Relaxed structures: Pm-3m Ca3PN(110) on Pm-3m SrTiO3(110)

3 cells of Ca3PN(110) on 4 of SrTiO3(110), with [1-11] along [001]; the film is strained by −4.1% and −4.1% in the plane and +2.2% along its normal. The learned potential PET-MAD placed the film on the substrate, for up to three pairs of terminations. DFT then relaxed up to 6 Å on each side of the interface, with the rest of the substrate held and the rest of the film rigid, and the same atoms of each slab alone.

The interface (63 Ca, 21 N, 84 O, 21 P, 28 Sr and 28 Ti atoms), relaxed in r2SCAN+rVV10:
245
Lattice="7.804 0 0 0 11.0365 0 0 0 57.6" pbc="T T F"
O 1.954 4.438 7.225
O 5.856 4.438 7.225
O 1.954 9.956 7.225
O 5.856 9.956 7.225
O 0.002 2.602 8.131
O 3.904 2.602 8.131
O 0.002 8.12 8.131
O 3.904 8.12 8.131
Sr 0.002 0.075 8.307
Sr 3.904 0.075 8.307
Ti 1.952 3.034 8.254
Ti 5.854 3.034 8.254
Sr 0.002 5.593 8.307
Sr 3.904 5.593 8.307
Ti 1.952 8.552 8.254
Ti 5.854 8.552 8.254
O 1.952 1.203 9.544
O 5.854 1.203 9.544
O 1.952 6.721 9.544
O 5.854 6.721 9.544
O 1.951 3.964 9.804
O 5.853 3.964 9.804
O 1.951 9.482 9.804
O 5.853 9.482 9.804
Ti 1.953 0.065 11.031
Ti 5.855 0.065 11.031
O 0 5.502 11.039
O 3.902 5.502 11.039
Ti 1.953 5.583 11.031
Ti 5.855 5.583 11.031
O 0 11.02 11.039
O 3.902 11.02 11.039
Sr 0.001 2.793 11.077
Sr 3.903 2.793 11.077
Sr 0.001 8.312 11.077
Sr 3.903 8.312 11.077
O 1.951 1.38 12.424
O 5.853 1.38 12.424
O 1.951 4.139 12.424
O 5.853 4.139 12.424
O 1.951 6.898 12.424
O 5.853 6.898 12.424
O 1.951 9.657 12.424
O 5.853 9.657 12.424
Sr 0 0 13.803
Sr 3.902 0 13.803
O 0 2.759 13.803
Ti 1.951 2.759 13.803
O 3.902 2.759 13.803
Ti 5.853 2.759 13.803
Sr 0 5.518 13.803
Sr 3.902 5.518 13.803
O 0 8.277 13.803
Ti 1.951 8.277 13.803
O 3.902 8.277 13.803
Ti 5.853 8.277 13.803
O 1.951 1.38 15.183
O 5.853 1.38 15.183
O 1.951 4.139 15.183
O 5.853 4.139 15.183
O 1.951 6.898 15.183
O 5.853 6.898 15.183
O 1.951 9.657 15.183
O 5.853 9.657 15.183
O 0 0 16.562
Ti 1.951 0 16.562
O 3.902 0 16.562
Ti 5.853 0 16.562
Sr 0 2.759 16.562
Sr 3.902 2.759 16.562
O 0 5.518 16.562
Ti 1.951 5.518 16.562
O 3.902 5.518 16.562
Ti 5.853 5.518 16.562
Sr 0 8.277 16.562
Sr 3.902 8.277 16.562
O 1.951 1.38 17.942
O 5.853 1.38 17.942
O 1.951 4.139 17.942
O 5.853 4.139 17.942
O 1.951 6.898 17.942
O 5.853 6.898 17.942
O 1.951 9.657 17.942
O 5.853 9.657 17.942
Sr 0 0 19.322
Sr 3.902 0 19.322
O 0 2.759 19.322
Ti 1.951 2.759 19.322
O 3.902 2.759 19.322
Ti 5.853 2.759 19.322
Sr 0 5.518 19.322
Sr 3.902 5.518 19.322
O 0 8.277 19.322
Ti 1.951 8.277 19.322
O 3.902 8.277 19.322
Ti 5.853 8.277 19.322
O 5.85 4.197 20.649
O 1.949 4.174 20.684
O 1.957 9.67 20.723
O 5.847 9.69 20.695
O 1.956 1.409 20.81
O 5.849 1.42 20.818
O 1.962 6.933 20.783
O 5.842 6.95 20.801
Sr 0.015 2.739 21.998
Sr 3.891 2.753 22.022
Sr 0.007 8.266 22.008
Sr 3.898 8.272 22.014
Ti 1.949 0.022 22.103
Ti 5.853 0.008 22.082
O 0.001 5.509 22.1
Ti 1.948 5.54 22.057
O 3.896 5.474 22.137
Ti 5.864 5.537 22.065
O 0 10.975 22.134
O 3.904 10.982 22.164
O 5.899 3.854 23.248
O 1.895 3.939 23.348
O 5.871 9.409 23.399
O 1.946 9.46 23.459
O 1.934 1.144 23.695
O 5.878 1.117 23.698
O 1.926 6.739 23.65
O 5.859 6.66 23.667
Sr 3.899 5.479 24.711
Ti 1.947 2.91 24.828
Ti 5.856 2.881 24.756
Sr 0.054 5.499 24.76
Sr 3.911 11.02 24.777
Sr 7.755 10.962 24.758
O 3.926 2.554 24.868
Ti 1.943 8.365 24.882
Ti 5.859 8.355 24.875
O 0.016 2.507 25.046
O 3.85 7.969 25.147
O 7.798 8.037 25.173
O 5.869 4.373 25.792
O 2.062 4.289 25.977
O 5.697 9.667 26.049
O 1.924 9.747 26.167
Ca 3.791 8.522 27.56
Ca 1.458 0.66 27.831
Ca 6.37 4.517 27.907
Ca 0.29 8.561 27.854
Ca 2.844 4.818 28.162
N 2.092 7.106 28.577
N 7.548 10.673 28.814
Ca 5.928 1.369 28.868
N 4.691 3.401 28.918
P 5.871 7.004 29.166
P 0.657 3.164 29.297
P 3.539 10.714 29.402
Ca 0.665 6.113 30.357
Ca 6.048 9.589 30.414
Ca 3.237 2.404 30.453
Ca 3.219 7.871 30.613
Ca 0.79 0.242 30.812
Ca 5.659 4.264 30.832
Ca 0.745 3.306 32.214
N 7.291 5.191 32.296
Ca 6.017 7.038 32.32
N 4.705 8.836 32.302
Ca 3.565 10.772 32.297
N 2.107 1.481 32.354
P 6.031 1.503 32.508
P 3.386 5.192 32.549
P 0.793 8.816 32.546
Ca 0.813 0.582 34.027
Ca 3.414 2.421 34.027
Ca 6.016 4.261 34.027
Ca 0.813 6.1 34.027
Ca 3.414 7.94 34.027
Ca 6.016 9.779 34.027
Ca 6.016 1.502 35.724
P 0.813 3.341 35.724
N 4.715 3.341 35.724
Ca 3.414 5.181 35.724
N 2.114 7.02 35.724
P 6.016 7.02 35.724
Ca 0.813 8.859 35.724
P 3.414 10.699 35.724
N 7.316 10.699 35.724
Ca 0.813 0.582 37.421
Ca 3.414 2.421 37.421
Ca 6.016 4.261 37.421
Ca 0.813 6.1 37.421
Ca 3.414 7.94 37.421
Ca 6.016 9.779 37.421
N 2.114 1.502 39.118
P 6.016 1.502 39.118
Ca 0.813 3.341 39.118
P 3.414 5.181 39.118
N 7.316 5.181 39.118
Ca 6.016 7.02 39.118
P 0.813 8.859 39.118
N 4.715 8.859 39.118
Ca 3.414 10.699 39.118
Ca 0.813 0.582 40.816
Ca 3.414 2.421 40.816
Ca 6.016 4.261 40.816
Ca 0.813 6.1 40.816
Ca 3.414 7.94 40.816
Ca 6.016 9.779 40.816
Ca 6.016 1.502 42.513
P 0.813 3.341 42.513
N 4.715 3.341 42.513
Ca 3.414 5.181 42.513
N 2.114 7.02 42.513
P 6.016 7.02 42.513
Ca 0.813 8.859 42.513
P 3.414 10.699 42.513
N 7.316 10.699 42.513
Ca 0.813 0.582 44.21
Ca 3.414 2.421 44.21
Ca 6.016 4.261 44.21
Ca 0.813 6.1 44.21
Ca 3.414 7.94 44.21
Ca 6.016 9.779 44.21
P 5.992 1.486 45.776
P 3.391 5.164 45.776
P 0.79 8.843 45.776
N 2.107 1.495 45.916
Ca 0.853 3.368 45.911
N 7.309 5.174 45.916
Ca 6.056 7.047 45.911
N 4.708 8.853 45.916
Ca 3.454 10.726 45.911
Ca 0.636 0.46 47.419
Ca 5.839 4.139 47.419
Ca 3.238 7.818 47.419
Ca 3.347 2.371 47.72
Ca 0.745 6.05 47.72
Ca 5.948 9.729 47.72
P 0.77 3.313 48.981
P 5.973 6.992 48.981
P 3.372 10.671 48.981
N 4.85 3.436 49.435
N 2.249 7.114 49.435
N 7.452 10.793 49.435
Ca 5.726 1.294 49.7
Ca 3.125 4.972 49.7
Ca 0.524 8.651 49.7
Ca 1.283 0.912 50.426
Ca 6.486 4.59 50.426
Ca 3.884 8.269 50.426

The strained slab of Pm-3m Ca3PN(110) alone (63 Ca, 21 N and 21 P atoms), relaxed in r2SCAN+rVV10:
105
Lattice="7.804 0 0 0 11.0365 0 0 0 35.84" pbc="T T F"
Ca 1.314 0.956 6.616
Ca 6.517 4.635 6.616
Ca 3.916 8.314 6.616
Ca 5.735 1.323 7.364
Ca 3.134 5.002 7.364
Ca 0.533 8.681 7.364
N 4.873 3.472 7.585
N 2.272 7.151 7.585
N 7.474 10.829 7.585
P 0.783 3.339 8.035
P 5.985 7.018 8.035
P 3.384 10.697 8.035
Ca 3.346 2.392 9.32
Ca 0.745 6.071 9.32
Ca 5.948 9.749 9.32
Ca 0.645 0.482 9.616
Ca 5.848 4.161 9.616
Ca 3.246 7.84 9.616
N 2.109 1.517 11.105
Ca 0.852 3.387 11.128
N 7.311 5.196 11.105
Ca 6.054 7.066 11.128
N 4.71 8.875 11.105
Ca 3.453 10.745 11.128
P 5.993 1.506 11.214
P 3.391 5.184 11.214
P 0.79 8.863 11.214
Ca 0.819 0.605 12.827
Ca 3.42 2.444 12.827
Ca 6.021 4.283 12.827
Ca 0.819 6.123 12.827
Ca 3.42 7.962 12.827
Ca 6.021 9.802 12.827
Ca 6.021 1.524 14.525
P 0.819 3.364 14.525
N 4.721 3.364 14.525
Ca 3.42 5.203 14.525
N 2.119 7.042 14.525
P 6.021 7.042 14.525
Ca 0.819 8.882 14.525
P 3.42 10.721 14.525
N 7.322 10.721 14.525
Ca 0.819 0.605 16.222
Ca 3.42 2.444 16.222
Ca 6.021 4.283 16.222
Ca 0.819 6.123 16.222
Ca 3.42 7.962 16.222
Ca 6.021 9.802 16.222
N 2.119 1.524 17.919
P 6.021 1.524 17.919
Ca 0.819 3.364 17.919
P 3.42 5.203 17.919
N 7.322 5.203 17.919
Ca 6.021 7.042 17.919
P 0.819 8.882 17.919
N 4.721 8.882 17.919
Ca 3.42 10.721 17.919
Ca 0.819 0.605 19.616
Ca 3.42 2.444 19.616
Ca 6.021 4.283 19.616
Ca 0.819 6.123 19.616
Ca 3.42 7.962 19.616
Ca 6.021 9.802 19.616
Ca 6.021 1.524 21.314
P 0.819 3.364 21.314
N 4.721 3.364 21.314
Ca 3.42 5.203 21.314
N 2.119 7.042 21.314
P 6.021 7.042 21.314
Ca 0.819 8.882 21.314
P 3.42 10.721 21.314
N 7.322 10.721 21.314
Ca 0.819 0.605 23.011
Ca 3.42 2.444 23.011
Ca 6.021 4.283 23.011
Ca 0.819 6.123 23.011
Ca 3.42 7.962 23.011
Ca 6.021 9.802 23.011
P 5.998 1.508 24.576
P 3.397 5.187 24.576
P 0.795 8.866 24.576
N 2.112 1.518 24.716
Ca 0.859 3.39 24.711
N 7.315 5.197 24.716
Ca 6.061 7.069 24.711
N 4.713 8.875 24.716
Ca 3.46 10.748 24.711
Ca 0.642 0.483 26.22
Ca 5.845 4.162 26.22
Ca 3.243 7.84 26.22
Ca 3.352 2.394 26.52
Ca 0.751 6.072 26.52
Ca 5.954 9.751 26.52
P 0.776 3.335 27.781
P 5.979 7.014 27.781
P 3.377 10.693 27.781
N 4.856 3.458 28.235
N 2.255 7.137 28.235
N 7.457 10.816 28.235
Ca 5.732 1.316 28.501
Ca 3.131 4.995 28.501
Ca 0.529 8.674 28.501
Ca 1.288 0.934 29.227
Ca 6.491 4.613 29.227
Ca 3.89 8.292 29.227
